Relaxed crystal structures

WP2 (Cmc21), no spin, relaxed in r2SCAN+rVV10:
{"group": "Cmc2_1", "cell": {"a": 3.175, "b": 11.155, "c": 4.978}, "sites": [["W", "4a", 0, 0.0933, 0], ["P", "4a", 0, 0.299, 0.8011], ["P", "4a", 0, 0.4306, 0.1182]]}
